Relaxed surfaces of Ni3AlO6 (P-3m1)

Miller indices refer to the conventional cell with roughly a = 5.8 Å, c = 14.3 Å. A slab's termination, or an adsorbate's site, needn't be the most stable one. Unless it was free, the lattice is the bulk crystal's, which may come from another functional.

A (10-12) slab (8 Al, 24 Ni and 48 O atoms, net moment 25 μB), relaxed in RPBE with the first 46 atoms held:
80
Lattice="5.7935 0 0 0 17.5597 0 0 0 22.5354" pbc="T T F"
O 0 0.239 5.948
Ni 1.454 1.481 5.909
Ni 4.34 1.481 5.909
O 0 2.717 5.891
O 2.897 2.718 6.024
O 2.897 0.257 6.073
Al 0 3.062 7.729
Al 0 17.516 7.802
Ni 2.897 2.895 7.93
Ni 2.897 6.095 7.939
O 1.533 7.509 7.945
O 4.261 7.509 7.945
Ni 2.897 8.906 7.946
O 1.551 13.165 7.873
O 4.242 13.165 7.873
Ni 2.897 0.152 7.975
O 1.262 1.513 7.967
O 4.531 1.513 7.967
O 1.432 4.207 8.014
O 4.362 4.207 8.014
Ni 2.897 11.82 8.01
Ni 2.897 14.625 7.96
O 1.667 10.395 8.061
O 4.126 10.395 8.061
O 1.468 16.353 8.059
O 4.326 16.353 8.059
Al 0 13.102 8.834
Al 0 7.457 8.978
O 2.897 5.632 9.746
O 2.897 0.048 9.933
O 2.897 2.994 9.863
O 2.897 9.147 9.871
O 0 11.648 9.948
O 0 14.572 9.857
Ni 1.448 4.479 9.962
Ni 4.345 4.479 9.962
O 0 8.91 9.991
Ni 1.481 10.358 9.957
Ni 4.312 10.358 9.957
O 2.897 14.87 9.975
Ni 1.416 16.16 9.967
Ni 4.378 16.16 9.967
O 0 5.964 10.061
O 2.897 11.946 10.066
O 0 17.371 10.053
O 0 3.326 10.178
Al 2.897 1.523 10.928
Al 2.897 13.404 11.162
O 1.351 1.507 11.9
O 4.442 1.507 11.9
O 1.396 7.608 11.927
O 4.397 7.608 11.927
Ni 0 8.862 11.948
O 1.404 10.16 11.872
O 4.389 10.16 11.872
Ni 0 14.703 11.926
O 1.23 16.121 11.856
O 4.563 16.121 11.856
Ni 0 0.046 11.967
Ni 0 3.072 12.022
O 1.408 4.573 12.008
O 4.385 4.573 12.008
Ni 0 6.038 11.994
Al 2.897 8.895 11.994
Ni 0 11.903 11.967
O 1.343 13.359 12.092
O 4.451 13.359 12.092
Al 2.897 4.561 13.098
O 0 0.34 13.867
O 0 2.803 13.857
O 0 6.18 13.883
Ni 1.454 7.368 13.947
Ni 4.34 7.368 13.947
O 0 8.642 13.857
O 2.897 8.58 13.868
Ni 1.479 1.629 13.964
Ni 4.315 1.629 13.964
O 2.897 2.981 13.986
O 2.897 6.08 14.088
O 2.897 0.557 14.287

A (10-12) slab (8 Al, 24 Ni and 48 O atoms, net moment 24.9 μB), relaxed in RPBE with the first 52 atoms held:
80
Lattice="5.7935 0 0 0 17.5597 0 0 0 22.5354" pbc="T T F"
O 2.897 0.557 5.743
O 2.897 6.08 5.947
O 2.897 2.981 6.048
Ni 1.479 1.629 6.066
Ni 4.315 1.629 6.066
Ni 1.454 7.369 6.089
Ni 4.34 7.369 6.089
O 0 0.338 6.163
O 0 2.803 6.175
O 0 6.181 6.153
O 0 8.643 6.178
O 2.897 8.58 6.168
Al 2.897 4.561 6.937
Ni 0 3.071 8.012
O 1.408 4.572 8.027
O 4.386 4.572 8.027
Ni 0 6.038 8.041
Al 2.897 8.897 8.042
O 1.347 13.364 7.981
O 4.446 13.364 7.981
Ni 0 0.044 8.065
O 1.35 1.502 8.129
O 4.444 1.502 8.129
O 1.396 7.608 8.109
O 4.398 7.608 8.109
Ni 0 8.863 8.088
Ni 0 11.914 8.078
Ni 0 14.702 8.119
O 1.404 10.16 8.164
O 4.389 10.16 8.164
O 1.231 16.123 8.18
O 4.563 16.123 8.18
Al 2.897 13.416 8.945
Al 2.897 1.501 9.09
O 0 3.326 9.857
O 0 5.964 9.975
O 0 8.91 10.045
O 2.897 11.946 9.969
O 0 17.371 9.982
O 2.897 0.048 10.102
Ni 1.448 4.479 10.074
Ni 4.345 4.479 10.074
Ni 1.481 10.358 10.079
Ni 4.312 10.358 10.079
O 0 11.648 10.087
O 2.897 14.87 10.06
Ni 1.416 16.16 10.068
Ni 4.378 16.16 10.068
O 2.897 2.994 10.172
O 2.897 9.147 10.165
O 0 14.572 10.178
O 2.897 5.632 10.29
Al 0 7.445 11.166
Al 0 13.116 11.282
O 1.43 4.211 12.022
O 4.363 4.211 12.022
O 1.667 10.396 11.975
O 4.127 10.396 11.975
Ni 2.897 11.82 12.037
O 1.467 16.354 11.976
O 4.327 16.354 11.976
Ni 2.897 0.154 12.06
O 1.261 1.513 12.068
O 4.532 1.513 12.068
Ni 2.897 2.897 12.108
Ni 2.897 6.07 12.113
O 1.539 7.506 12.146
O 4.254 7.506 12.146
Ni 2.897 8.91 12.101
Ni 2.897 14.64 12.087
O 1.556 13.17 12.205
O 4.237 13.17 12.205
Al 0 17.521 12.231
Al 0 3.062 12.306
O 2.897 0.257 13.962
O 2.897 2.718 14.014
O 0 0.239 14.086
Ni 1.454 1.481 14.127
Ni 4.34 1.481 14.127
O 0 2.718 14.145

A (10-12) slab with O added as an adsorbate (8 Al, 24 Ni and 49 O atoms, net moment 24.6 μB), relaxed in RPBE with the first 52 atoms held:
81
Lattice="5.7935 0 0 0 17.5597 0 0 0 22.5354" pbc="T T F"
O 2.897 0.557 5.743
O 2.897 6.08 5.947
O 2.897 2.981 6.048
Ni 1.479 1.629 6.066
Ni 4.315 1.629 6.066
Ni 1.454 7.369 6.089
Ni 4.34 7.369 6.089
O 0 0.338 6.163
O 0 2.803 6.175
O 0 6.181 6.153
O 0 8.643 6.178
O 2.897 8.58 6.168
Al 2.897 4.561 6.937
Ni 0 3.071 8.012
O 1.408 4.572 8.027
O 4.386 4.572 8.027
Ni 0 6.038 8.041
Al 2.897 8.897 8.042
O 1.347 13.364 7.981
O 4.446 13.364 7.981
Ni 0 0.044 8.065
O 1.35 1.502 8.129
O 4.444 1.502 8.129
O 1.396 7.608 8.109
O 4.398 7.608 8.109
Ni 0 8.863 8.088
Ni 0 11.914 8.078
Ni 0 14.702 8.119
O 1.404 10.16 8.164
O 4.389 10.16 8.164
O 1.231 16.123 8.18
O 4.563 16.123 8.18
Al 2.897 13.416 8.945
Al 2.897 1.501 9.09
O 0 3.326 9.857
O 0 5.964 9.975
O 0 8.91 10.045
O 2.897 11.946 9.969
O 0 17.371 9.982
O 2.897 0.048 10.102
Ni 1.448 4.479 10.074
Ni 4.345 4.479 10.074
Ni 1.481 10.358 10.079
Ni 4.312 10.358 10.079
O 0 11.648 10.087
O 2.897 14.87 10.06
Ni 1.416 16.16 10.068
Ni 4.378 16.16 10.068
O 2.897 2.994 10.172
O 2.897 9.147 10.165
O 0 14.572 10.178
O 2.897 5.632 10.29
Al 0.029 7.45 11.13
Al 0.009 13.117 11.274
O 4.392 4.209 12.015
O 1.678 10.435 11.977
O 4.149 10.433 11.976
Ni 2.908 11.849 12.033
O 1.536 16.301 12.014
O 4.373 16.3 11.989
Ni 2.877 0.11 12.094
O 0.971 1.417 12.116
Ni 2.867 2.848 12.147
O 1.396 4.033 12.066
Ni 2.905 6.238 12.13
O 4.277 7.529 12.094
O 1.571 7.635 12.127
Ni 2.922 8.995 12.102
Ni 2.916 14.631 12.092
O 4.213 1.538 12.152
O 1.56 13.178 12.208
O 4.254 13.176 12.212
Al 5.603 2.892 12.391
Al 0.042 17.319 12.394
O 1.547 5.215 12.835
O 2.765 0.19 14.028
O 2.764 2.636 14.073
O 5.673 0.14 14.185
Ni 1.328 1.411 14.176
Ni 4.205 1.392 14.236
O 5.65 2.644 14.221

A (10-12) slab with O added as an adsorbate (8 Al, 24 Ni and 49 O atoms, net moment 24.6 μB), relaxed in RPBE with the first 46 atoms held:
81
Lattice="5.7935 0 0 0 17.5597 0 0 0 22.5354" pbc="T T F"
O 0 0.239 5.948
Ni 1.454 1.481 5.909
Ni 4.34 1.481 5.909
O 0 2.717 5.891
O 2.897 2.718 6.024
O 2.897 0.257 6.073
Al 0 3.062 7.729
Al 0 17.516 7.802
Ni 2.897 2.895 7.93
Ni 2.897 6.095 7.939
O 1.533 7.509 7.945
O 4.261 7.509 7.945
Ni 2.897 8.906 7.946
O 1.551 13.165 7.873
O 4.242 13.165 7.873
Ni 2.897 0.152 7.975
O 1.262 1.513 7.967
O 4.531 1.513 7.967
O 1.432 4.207 8.014
O 4.362 4.207 8.014
Ni 2.897 11.82 8.01
Ni 2.897 14.625 7.96
O 1.667 10.395 8.061
O 4.126 10.395 8.061
O 1.468 16.353 8.059
O 4.326 16.353 8.059
Al 0 13.102 8.834
Al 0 7.457 8.978
O 2.897 5.632 9.746
O 2.897 0.048 9.933
O 2.897 2.994 9.863
O 2.897 9.147 9.871
O 0 11.648 9.948
O 0 14.572 9.857
Ni 1.448 4.479 9.962
Ni 4.345 4.479 9.962
O 0 8.91 9.991
Ni 1.481 10.358 9.957
Ni 4.312 10.358 9.957
O 2.897 14.87 9.975
Ni 1.416 16.16 9.967
Ni 4.378 16.16 9.967
O 0 5.964 10.061
O 2.897 11.946 10.066
O 0 17.371 10.053
O 0 3.326 10.178
Al 2.897 1.509 11.011
Al 2.897 13.401 11.161
O 1.239 16.079 11.831
O 4.555 16.079 11.831
O 1.4 7.637 11.93
O 4.394 7.637 11.93
Ni 0 8.889 11.945
O 1.402 10.181 11.866
O 4.391 10.181 11.866
Ni 0 14.669 11.913
Ni 0 3.086 12.046
O 1.403 4.622 11.975
O 4.39 4.622 11.975
Ni 0 6.078 11.989
Al 2.897 8.922 11.99
Ni 0 11.892 11.972
Ni 0 17.525 12.001
O 1.363 1.464 12.058
O 4.43 1.464 12.058
O 1.346 13.342 12.094
O 4.448 13.342 12.094
Al 2.897 4.71 13.035
O 0 3.041 13.89
O 0 6.247 13.885
O 0 8.71 13.857
O 2.897 8.66 13.868
O 0 17.188 13.852
O 2.897 3.222 14.014
Ni 1.45 7.447 13.953
Ni 4.344 7.447 13.953
O 2.897 6.183 14.073
Ni 1.497 1.932 14.203
Ni 4.296 1.932 14.203
O 0 0.745 14.618
O 2.897 0.93 14.714

A (10-12) slab (8 Al, 24 Ni and 48 O atoms, net moment 25 μB), relaxed in RPBE with the first 52 atoms held:
80
Lattice="5.7935 0 0 0 17.5597 0 0 0 22.5354" pbc="T T F"
O 2.897 0.557 5.743
O 2.897 6.08 5.947
O 2.897 2.981 6.048
Ni 1.479 1.629 6.066
Ni 4.315 1.629 6.066
Ni 1.454 7.369 6.089
Ni 4.34 7.369 6.089
O 0 0.338 6.163
O 0 2.803 6.175
O 0 6.181 6.153
O 0 8.643 6.178
O 2.897 8.58 6.168
Al 2.897 4.561 6.937
Ni 0 3.071 8.012
O 1.408 4.572 8.027
O 4.386 4.572 8.027
Ni 0 6.038 8.041
Al 2.897 8.897 8.042
O 1.347 13.364 7.981
O 4.446 13.364 7.981
Ni 0 0.044 8.065
O 1.35 1.502 8.129
O 4.444 1.502 8.129
O 1.396 7.608 8.109
O 4.398 7.608 8.109
Ni 0 8.863 8.088
Ni 0 11.914 8.078
Ni 0 14.702 8.119
O 1.404 10.16 8.164
O 4.389 10.16 8.164
O 1.231 16.123 8.18
O 4.563 16.123 8.18
Al 2.897 13.416 8.945
Al 2.897 1.501 9.09
O 0 3.326 9.857
O 0 5.964 9.975
O 0 8.91 10.045
O 2.897 11.946 9.969
O 0 17.371 9.982
O 2.897 0.048 10.102
Ni 1.448 4.479 10.074
Ni 4.345 4.479 10.074
Ni 1.481 10.358 10.079
Ni 4.312 10.358 10.079
O 0 11.648 10.087
O 2.897 14.87 10.06
Ni 1.416 16.16 10.068
Ni 4.378 16.16 10.068
O 2.897 2.994 10.172
O 2.897 9.147 10.165
O 0 14.572 10.178
O 2.897 5.632 10.29
Al 5.785 7.445 11.165
Al 0.011 13.115 11.279
O 4.44 4.234 12.029
O 1.667 10.396 11.975
O 4.126 10.388 11.975
Ni 2.903 11.814 12.038
O 4.338 16.307 11.969
O 1.452 16.388 11.99
Ni 2.83 0.116 12.094
O 4.145 1.422 12.136
O 0.952 1.584 12.102
Ni 2.898 2.893 12.134
O 1.548 4.258 12.104
Ni 2.884 6.063 12.12
O 1.529 7.506 12.146
O 4.242 7.498 12.14
Ni 2.89 8.905 12.1
Ni 2.926 14.621 12.084
O 1.568 13.171 12.201
O 4.252 13.153 12.209
Al 5.739 17.516 12.272
Al 0.081 3.236 12.488
O 2.753 0.251 14.012
O 5.662 0.235 14.116
O 2.779 2.707 14.053
Ni 1.329 1.478 14.152
Ni 4.216 1.479 14.194
O 5.673 2.742 14.239

A (10-12) slab with O2H added as an adsorbate (8 Al, 1 H, 24 Ni and 50 O atoms, net moment 24.1 μB), relaxed in RPBE with the first 52 atoms held:
83
Lattice="5.7935 0 0 0 17.5597 0 0 0 22.5354" pbc="T T F"
O 2.897 0.557 5.743
O 2.897 6.08 5.947
O 2.897 2.981 6.048
Ni 1.479 1.629 6.066
Ni 4.315 1.629 6.066
Ni 1.454 7.369 6.089
Ni 4.34 7.369 6.089
O 0 0.338 6.163
O 0 2.803 6.175
O 0 6.181 6.153
O 0 8.643 6.178
O 2.897 8.58 6.168
Al 2.897 4.561 6.937
Ni 0 3.071 8.012
O 1.408 4.572 8.027
O 4.386 4.572 8.027
Ni 0 6.038 8.041
Al 2.897 8.897 8.042
O 1.347 13.364 7.981
O 4.446 13.364 7.981
Ni 0 0.044 8.065
O 1.35 1.502 8.129
O 4.444 1.502 8.129
O 1.396 7.608 8.109
O 4.398 7.608 8.109
Ni 0 8.863 8.088
Ni 0 11.914 8.078
Ni 0 14.702 8.119
O 1.404 10.16 8.164
O 4.389 10.16 8.164
O 1.231 16.123 8.18
O 4.563 16.123 8.18
Al 2.897 13.416 8.945
Al 2.897 1.501 9.09
O 0 3.326 9.857
O 0 5.964 9.975
O 0 8.91 10.045
O 2.897 11.946 9.969
O 0 17.371 9.982
O 2.897 0.048 10.102
Ni 1.448 4.479 10.074
Ni 4.345 4.479 10.074
Ni 1.481 10.358 10.079
Ni 4.312 10.358 10.079
O 0 11.648 10.087
O 2.897 14.87 10.06
Ni 1.416 16.16 10.068
Ni 4.378 16.16 10.068
O 2.897 2.994 10.172
O 2.897 9.147 10.165
O 0 14.572 10.178
O 2.897 5.632 10.29
Al 0.01 7.446 11.165
Al 5.774 13.115 11.258
O 1.349 4.239 12.031
O 1.668 10.383 11.973
O 4.126 10.398 11.973
Ni 2.885 11.814 12.025
O 1.458 16.326 11.958
O 4.35 16.415 11.981
Ni 2.97 0.124 12.078
O 1.646 1.417 12.138
O 4.835 1.604 12.108
Ni 2.889 2.899 12.135
O 4.233 4.268 12.109
Ni 2.91 6.067 12.118
O 1.554 7.499 12.139
O 4.268 7.509 12.147
Ni 2.906 8.906 12.1
O 1.534 13.128 12.163
O 4.21 13.166 12.16
Ni 2.862 14.623 12.195
Al 0.068 17.55 12.251
Al 5.703 3.258 12.489
O 3.053 0.251 14.026
O 0.131 0.257 14.112
O 3.013 2.716 14.06
O 2.667 14.603 14.055
Ni 1.573 1.495 14.198
Ni 4.474 1.499 14.156
O 0.122 2.76 14.24
H 3.388 16.277 14.566
O 3.635 15.301 14.725

A (10-12) slab with O2H added as an adsorbate (8 Al, 1 H, 24 Ni and 50 O atoms, net moment 24.1 μB), relaxed in RPBE with the first 46 atoms held:
83
Lattice="5.7935 0 0 0 17.5597 0 0 0 22.5354" pbc="T T F"
O 0 0.239 5.948
Ni 1.454 1.481 5.909
Ni 4.34 1.481 5.909
O 0 2.717 5.891
O 2.897 2.718 6.024
O 2.897 0.257 6.073
Al 0 3.062 7.729
Al 0 17.516 7.802
Ni 2.897 2.895 7.93
Ni 2.897 6.095 7.939
O 1.533 7.509 7.945
O 4.261 7.509 7.945
Ni 2.897 8.906 7.946
O 1.551 13.165 7.873
O 4.242 13.165 7.873
Ni 2.897 0.152 7.975
O 1.262 1.513 7.967
O 4.531 1.513 7.967
O 1.432 4.207 8.014
O 4.362 4.207 8.014
Ni 2.897 11.82 8.01
Ni 2.897 14.625 7.96
O 1.667 10.395 8.061
O 4.126 10.395 8.061
O 1.468 16.353 8.059
O 4.326 16.353 8.059
Al 0 13.102 8.834
Al 0 7.457 8.978
O 2.897 5.632 9.746
O 2.897 0.048 9.933
O 2.897 2.994 9.863
O 2.897 9.147 9.871
O 0 11.648 9.948
O 0 14.572 9.857
Ni 1.448 4.479 9.962
Ni 4.345 4.479 9.962
O 0 8.91 9.991
Ni 1.481 10.358 9.957
Ni 4.312 10.358 9.957
O 2.897 14.87 9.975
Ni 1.416 16.16 9.967
Ni 4.378 16.16 9.967
O 0 5.964 10.061
O 2.897 11.946 10.066
O 0 17.371 10.053
O 0 3.326 10.178
Al 2.896 1.523 10.927
Al 2.892 13.403 11.142
O 1.35 1.505 11.9
O 4.441 1.503 11.899
O 1.408 7.597 11.926
O 4.408 7.59 11.935
Ni 0.006 8.851 11.932
O 1.406 10.146 11.86
O 4.389 10.134 11.857
Ni 5.79 14.701 11.912
O 1.229 16.12 11.854
O 4.563 16.124 11.854
Ni 5.793 0.044 11.966
Ni 5.792 3.066 12.022
O 1.406 4.571 12.009
O 4.381 4.562 12.008
Ni 0 6.029 11.997
Al 2.901 8.874 11.979
O 4.449 13.38 12.046
Ni 5.792 11.892 12.077
O 1.331 13.364 12.052
Al 2.896 4.546 13.095
O 5.792 0.334 13.866
O 5.791 2.796 13.858
O 0.008 6.175 13.892
Ni 1.47 7.35 13.942
O 2.903 8.564 13.864
O 0.016 8.652 13.863
O 5.58 11.898 13.937
Ni 1.476 1.621 13.965
Ni 4.313 1.621 13.964
O 2.894 2.972 13.988
Ni 4.342 7.356 13.953
O 2.903 6.065 14.091
O 2.895 0.549 14.285
H 0.394 10.178 14.454
O 0.694 11.136 14.619
